Relaxed structures: Zn0.3125Cd0.6875Se/Cd0.3125Mg0.6875Se on Zn0.375Cd0.625Se(001)

Each layer is strained to the substrate's lattice, and an alloy is one quasirandom cell.

Bulk Zn0.3125Cd0.6875Se, strained in its (001) plane (11 Cd, 16 Se and 5 Zn atoms), relaxed in r2SCAN+rVV10:
32
Lattice="8.4004 0 0 0 8.4004 0 0 0 12.0135" pbc="T T T"
Cd 4.218 4.161 0.747
Zn 4.201 0.05 0.751
Zn 8.399 0.042 0.752
Zn 0 4.157 0.755
Se 2.101 0.008 2.05
Se 6.299 0.122 2.11
Se 1.996 4.202 2.146
Se 6.415 4.086 2.21
Zn 6.325 2.076 3.631
Cd 6.316 6.331 3.634
Cd 2.091 2.075 3.67
Cd 2.085 6.334 3.66
Se 4.322 2.102 5.08
Se 8.287 2.088 5.111
Se 4.196 6.298 5.221
Se 0.003 6.299 5.251
Cd 4.18 0.049 6.746
Cd 0.011 0.043 6.755
Cd 0.012 4.144 6.767
Cd 4.182 4.15 6.757
Se 6.3 0.002 8.291
Se 6.295 4.199 8.323
Se 2.087 0.117 8.374
Se 2.098 4.074 8.407
Zn 2.072 2.077 9.863
Cd 6.327 2.084 9.878
Cd 2.066 6.311 9.857
Cd 6.329 6.317 9.871
Se 4.09 1.992 11.271
Se 0.106 2.1 11.371
Se 4.205 6.417 11.403
Se 8.389 6.298 11.505

A superlattice of the two layers (24 Cd, 15 Mg, 48 Se and 9 Zn atoms), relaxed in r2SCAN:
96
Lattice="8.4004 0 0 0 8.4004 0 0 0 36.1955" pbc="T T T"
Zn 4.22 0.015 0.679
Zn 8.376 0.005 0.672
Cd 4.233 4.202 0.681
Zn 8.377 4.191 0.696
Se 2.097 8.393 1.967
Se 6.299 0.097 2.073
Se 1.996 4.212 2.069
Se 6.409 4.105 2.178
Cd 2.091 2.071 3.59
Zn 6.325 2.074 3.583
Cd 2.08 6.335 3.61
Cd 6.315 6.332 3.629
Se 4.313 2.099 5.033
Se 8.297 2.084 5.063
Se 0.015 6.297 5.227
Se 4.181 6.297 5.195
Cd 0.016 0.048 6.73
Cd 4.179 0.053 6.72
Cd 0.014 4.134 6.74
Cd 4.18 4.142 6.73
Se 6.302 0.003 8.273
Se 6.296 4.199 8.304
Se 2.089 0.115 8.362
Se 2.098 4.073 8.393
Zn 2.076 2.075 9.854
Cd 6.332 2.084 9.869
Cd 2.069 6.309 9.855
Cd 6.334 6.318 9.865
Se 4.093 1.994 11.269
Se 0.111 2.099 11.372
Se 4.209 6.416 11.411
Se 8.392 6.299 11.516
Zn 0.005 0.048 12.782
Zn 4.2 0.055 12.773
Zn 0.007 4.151 12.784
Cd 4.214 4.158 12.774
Se 2.109 0.023 14.098
Se 6.298 0.139 14.144
Se 6.418 4.07 14.239
Se 1.998 4.192 14.192
Cd 6.315 6.332 15.634
Zn 6.328 2.078 15.697
Cd 2.098 6.337 15.701
Cd 2.107 2.079 15.75
Se 4.338 2.146 17.181
Se 8.29 2.075 17.189
Se 4.221 6.248 17.258
Se 8.391 6.321 17.264
Cd 4.221 0.017 18.759
Cd 8.393 0.019 18.84
Mg 4.219 4.179 18.761
Cd 8.391 4.178 18.797
Se 2.167 4.179 20.323
Se 6.239 4.25 20.332
Se 2.126 0.014 20.394
Se 6.285 8.358 20.406
Mg 2.111 6.28 21.824
Mg 2.106 2.116 21.852
Cd 6.288 2.126 21.903
Mg 6.295 6.282 21.877
Se 0.01 6.295 23.327
Se 4.194 6.297 23.341
Se 0.064 2.106 23.408
Se 4.127 2.103 23.426
Mg 4.202 4.224 24.848
Mg 8.394 4.223 24.847
Mg 4.202 8.377 24.847
Mg 8.395 8.378 24.845
Se 6.295 4.203 26.33
Se 2.1 4.269 26.297
Se 2.103 8.339 26.312
Se 6.294 8.396 26.343
Cd 2.117 2.111 27.828
Mg 6.278 2.106 27.82
Mg 2.115 6.296 27.845
Mg 6.278 6.292 27.83
Se 8.345 2.122 29.329
Se 4.193 6.234 29.335
Se 8.399 6.282 29.263
Se 4.252 2.157 29.397
Cd 0.007 4.226 30.932
Mg 4.18 4.218 30.926
Cd 0.011 8.38 30.857
Cd 4.18 8.376 30.899
Se 6.241 4.274 32.449
Se 6.318 8.33 32.446
Se 2.146 4.219 32.506
Se 2.071 8.384 32.504
Cd 6.323 2.095 33.946
Mg 2.069 2.094 33.95
Mg 2.071 6.31 34.017
Mg 6.32 6.31 33.995
Se 4.147 1.995 35.43
Se 4.215 6.419 35.431
Se 0.038 2.108 35.529
Se 8.374 6.29 35.533
